Relaxed structures: Fm-3m KI(100) on C2/c BiVO4(010)

1 cell of KI(100) on 1 of BiVO4(010), with [01-1] along [001]; the film is strained by +3.2% and +3.0% in the plane and −0.5% along its normal. The learned potential PET-MAD placed the film on the substrate, for up to three pairs of terminations. DFT then relaxed up to 6 Å on each side of the interface, with the rest of the substrate held and the rest of the film rigid, and the same atoms of each slab alone.

The interface (8 Bi, 6 I, 6 K, 32 O and 8 V atoms), relaxed in r2SCAN+rVV10:
60
Lattice="5.1104 0 0 0.0016 5.1177 0 0 0 56" pbc="T T F"
O 2.017 1.145 7.038
O 0.517 3.979 7.042
V 1.276 0.001 7.98
Bi 3.841 2.563 8.014
O 5.075 0.831 8.886
O 2.606 4.291 8.866
O 2.585 1.801 9.825
O 5.09 3.321 9.818
V 1.279 2.558 10.721
Bi 3.837 5.117 10.723
O 0.594 1.327 11.666
O 1.96 3.794 11.661
O 3.12 1.288 12.769
O 4.547 3.829 12.769
Bi 1.278 0 13.685
V 3.834 2.559 13.69
O 0 1.835 14.606
O 2.557 3.282 14.606
O 2.556 0.724 15.645
O 0.001 4.394 15.645
V 3.833 0 16.561
Bi 1.278 2.559 16.566
O 4.546 1.271 17.483
O 3.121 3.847 17.483
O 1.991 1.271 18.551
O 0.566 3.847 18.551
V 1.278 0 19.473
Bi 3.834 2.559 19.467
O 0.001 0.724 20.389
O 2.556 4.394 20.389
O 2.555 1.835 21.427
O 0.001 3.282 21.427
Bi 3.833 0 22.348
V 1.278 2.559 22.343
O 0.565 1.288 23.265
O 1.992 3.83 23.265
O 3.134 1.322 24.36
O 4.527 3.792 24.373
Bi 1.285 0.004 25.296
V 3.839 2.55 25.309
O 0.012 1.792 26.21
O 2.569 3.337 26.231
O 2.531 0.836 27.128
O 0.101 4.304 27.196
V 3.836 5.115 28
Bi 1.333 2.584 28.082
O 4.5 1.122 29.01
O 3.072 3.967 28.962
K 3.794 5.079 31.429
I 1.25 2.53 31.512
K 1.241 2.509 34.986
I 3.798 5.068 34.951
I 1.234 2.505 38.452
K 3.791 5.063 38.452
K 1.234 2.505 41.94
I 3.791 5.063 41.94
I 1.229 2.505 45.421
K 3.803 5.073 45.437
K 1.237 2.507 48.885
I 3.792 5.064 48.928

The strained slab of Fm-3m KI(100) alone (6 I and 6 K atoms), relaxed in r2SCAN+rVV10:
12
Lattice="5.1104 0 0 0.0016 5.1177 0 0 0 30.72" pbc="T T F"
I 1.236 2.511 6.63
K 3.791 5.071 6.699
K 1.229 2.507 10.113
I 3.785 5.065 10.137
I 1.222 2.499 13.614
K 3.778 5.058 13.614
K 1.222 2.499 17.102
I 3.778 5.058 17.102
I 1.217 2.5 20.584
K 3.79 5.068 20.6
K 1.225 2.502 24.048
I 3.78 5.059 24.09

The interface (8 Bi, 6 I, 6 K, 32 O and 8 V atoms), relaxed in r2SCAN+rVV10:
60
Lattice="5.1104 0 0 0.0016 5.1177 0 0 0 56" pbc="T T F"
O 2.406 1.825 7.031
O 0.123 3.327 7.06
V 1.275 2.559 7.986
Bi 3.843 5.098 8.017
O 0.452 1.229 8.872
O 2.111 3.873 8.883
O 3.075 1.259 9.828
O 4.592 3.86 9.829
Bi 1.28 0.001 10.732
V 3.83 2.558 10.728
O 5.068 1.871 11.668
O 2.597 3.245 11.673
O 2.556 0.724 12.76
O 0.001 4.394 12.76
V 3.833 0 13.676
Bi 1.278 2.559 13.681
O 4.546 1.271 14.598
O 3.121 3.847 14.598
O 1.991 1.271 15.666
O 0.566 3.847 15.666
V 1.278 0 16.588
Bi 3.834 2.559 16.583
O 0.001 0.724 17.504
O 2.556 4.394 17.504
O 2.555 1.835 18.542
O 0.001 3.282 18.542
Bi 3.833 0 19.463
V 1.278 2.559 19.458
O 0.565 1.288 20.38
O 1.992 3.83 20.38
O 3.12 1.288 21.448
O 4.547 3.829 21.448
Bi 1.278 0 22.365
V 3.834 2.559 22.37
O 0 1.835 23.286
O 2.557 3.282 23.286
O 2.6 0.696 24.377
O 5.073 4.412 24.36
V 3.842 0.005 25.313
Bi 1.266 2.574 25.299
O 4.586 1.294 26.212
O 3.05 3.861 26.239
O 0.433 3.834 27.113
O 2.076 1.396 27.233
V 1.263 0.002 28.009
Bi 3.787 2.621 28.093
O 0.127 0.642 29.021
O 2.401 4.331 28.969
K 1.22 4.997 31.436
I 3.752 2.447 31.515
K 3.739 2.431 34.991
I 1.185 4.99 34.957
I 3.733 2.425 38.457
K 1.179 4.984 38.457
K 3.733 2.425 41.945
I 1.179 4.984 41.945
I 3.728 2.425 45.427
K 1.191 4.994 45.443
K 3.736 2.428 48.891
I 1.18 4.985 48.934
